Relaxed surfaces of Fe8Al (I4/mmm)

Miller indices refer to the conventional cell with roughly a = 8.6 Å, c = 2.8 Å. A slab's termination, or an adsorbate's site, needn't be the most stable one. Unless it was free, the lattice is the bulk crystal's, which may come from another functional.

A (110) slab with CO added as an adsorbate (6 Al, 1 C, 48 Fe and 1 O atoms, net moment 113.6 μB), relaxed in RPBE with the first 27 atoms held:
56
Lattice="4.3317 6.1268 0 -4.3317 6.1268 0 0 0 24.356" pbc="T T F"
Fe 0 0 5.81
Fe -1.444 6.127 5.81
Fe 1.444 6.127 5.81
Fe -1.444 2.058 5.855
Fe 1.444 2.058 5.855
Fe 0 4.069 5.855
Fe 0 8.185 5.855
Fe -1.444 10.196 5.855
Fe 1.444 10.196 5.855
Fe -2.888 6.127 7.785
Fe 0 6.127 7.785
Fe 2.888 6.127 7.785
Fe 0 2.031 7.875
Fe -1.444 4.095 7.875
Fe 1.444 4.095 7.875
Fe -1.444 8.158 7.875
Fe 1.444 8.158 7.875
Fe 0 10.222 7.875
Al 0 0 9.909
Fe -1.444 2.094 9.909
Fe 1.444 2.094 9.909
Fe 0 4.033 9.909
Al -1.444 6.127 9.909
Al 1.444 6.127 9.909
Fe 0 8.221 9.909
Fe -1.444 10.16 9.909
Fe 1.444 10.16 9.909
Fe 0 2.036 11.948
Fe -1.443 4.093 11.942
Fe 1.442 4.093 11.942
Fe -2.891 6.129 11.995
Fe -0.001 6.134 11.997
Fe 2.89 6.129 11.995
Fe -1.442 8.168 11.953
Fe 1.442 8.168 11.953
Fe 0 10.215 11.951
Fe -1.45 6.132 13.926
Fe 1.45 6.132 13.926
Fe 0 12.239 13.931
Fe -2.883 4.094 14.006
Fe 0 4.094 13.998
Fe 2.882 4.094 14.006
Fe -2.888 8.165 14.013
Fe -0.001 8.174 14.034
Fe 2.887 8.165 14.013
Fe 0 2.116 16.045
Fe -1.422 4.033 16.017
Fe 1.423 4.034 16.018
Al -2.907 6.12 16.028
Al 0 6.149 16.006
Al 2.907 6.121 16.028
Fe -1.471 8.257 16.083
Fe 1.469 8.257 16.083
Fe 0 10.17 16.062
C 0.014 9.83 17.812
O 0.026 9.648 18.969

A (110) slab with CO added as an adsorbate (6 Al, 1 C, 48 Fe and 1 O atoms, net moment 113.1 μB), relaxed in RPBE with the first 27 atoms held:
56
Lattice="4.3317 6.1268 0 -4.3317 6.1268 0 0 0 24.356" pbc="T T F"
Fe 0 2.108 5.817
Fe -1.444 4.019 5.817
Fe 1.444 4.019 5.817
Al -2.888 6.127 5.825
Al 0 6.127 5.825
Al 2.888 6.127 5.825
Fe -1.444 8.235 5.817
Fe 1.444 8.235 5.817
Fe 0 10.146 5.817
Fe -2.888 4.088 7.843
Fe 0 4.088 7.843
Fe 2.888 4.088 7.843
Fe -2.888 8.166 7.843
Fe 0 8.166 7.843
Fe 2.888 8.166 7.843
Fe 0 0 7.923
Fe -1.444 6.127 7.923
Fe 1.444 6.127 7.923
Fe 0 2.038 9.909
Fe -1.444 4.089 9.909
Fe 1.444 4.089 9.909
Fe -2.888 6.127 9.853
Fe 0 6.127 9.853
Fe 2.888 6.127 9.853
Fe -1.444 8.164 9.909
Fe 1.444 8.164 9.909
Fe 0 10.216 9.909
Fe -1.445 2.094 11.944
Fe 1.444 2.094 11.944
Fe 0 4.034 11.94
Al -1.438 6.129 11.941
Al 1.437 6.129 11.941
Fe 0 8.225 11.941
Fe -1.445 10.166 11.943
Fe 1.444 10.166 11.943
Al 0 0.003 11.952
Fe -0.001 2.027 13.985
Fe -1.447 4.099 13.985
Fe 1.446 4.099 13.985
Fe -1.447 8.166 13.986
Fe 1.446 8.166 13.986
Fe -0.001 10.238 13.985
Fe -2.876 6.133 14.054
Fe -0.001 6.133 14.065
Fe 2.875 6.133 14.053
Fe -0.002 0.007 16.019
Fe -1.426 2.054 16.023
Fe 1.423 2.054 16.024
Fe -0.001 4.096 15.993
Fe -1.466 6.133 16.039
Fe 1.464 6.133 16.039
Fe -0.001 8.172 15.993
Fe -1.426 10.213 16.023
Fe 1.424 10.213 16.024
C 4.313 6.145 17.799
O 4.301 6.153 18.972

A (110) slab (6 Al and 48 Fe atoms, net moment 114.6 μB), relaxed in RPBE with the first 27 atoms held:
54
Lattice="4.3317 6.1268 0 -4.3317 6.1268 0 0 0 24.356" pbc="T T F"
Fe 0 0 5.81
Fe -1.444 6.127 5.81
Fe 1.444 6.127 5.81
Fe -1.444 2.058 5.855
Fe 1.444 2.058 5.855
Fe 0 4.069 5.855
Fe 0 8.185 5.855
Fe -1.444 10.196 5.855
Fe 1.444 10.196 5.855
Fe -2.888 6.127 7.785
Fe 0 6.127 7.785
Fe 2.888 6.127 7.785
Fe 0 2.031 7.875
Fe -1.444 4.095 7.875
Fe 1.444 4.095 7.875
Fe -1.444 8.158 7.875
Fe 1.444 8.158 7.875
Fe 0 10.222 7.875
Al 0 0 9.909
Fe -1.444 2.094 9.909
Fe 1.444 2.094 9.909
Fe 0 4.033 9.909
Al -1.444 6.127 9.909
Al 1.444 6.127 9.909
Fe 0 8.221 9.909
Fe -1.444 10.16 9.909
Fe 1.444 10.16 9.909
Fe 0 2.041 11.948
Fe -1.444 4.093 11.947
Fe 1.444 4.093 11.947
Fe -1.444 8.168 11.948
Fe 1.443 8.168 11.948
Fe 0 10.22 11.947
Fe -2.888 6.13 11.995
Fe -0.001 6.13 11.995
Fe 2.887 6.13 11.995
Fe 0 0.005 13.925
Fe -1.444 6.132 13.925
Fe 1.444 6.132 13.925
Fe -1.445 2.044 14.011
Fe 1.444 2.044 14.011
Fe -2.888 4.094 14.011
Fe 0 4.094 14.01
Fe 2.887 4.094 14.011
Fe -0.001 8.172 14.011
Fe 0 2.117 16.037
Fe -1.445 4.023 16.036
Fe 1.445 4.023 16.037
Al -2.888 6.134 16.026
Al 0 6.13 16.026
Al 2.888 6.134 16.026
Fe -1.444 8.242 16.04
Fe 1.442 8.242 16.039
Fe 0 10.152 16.037
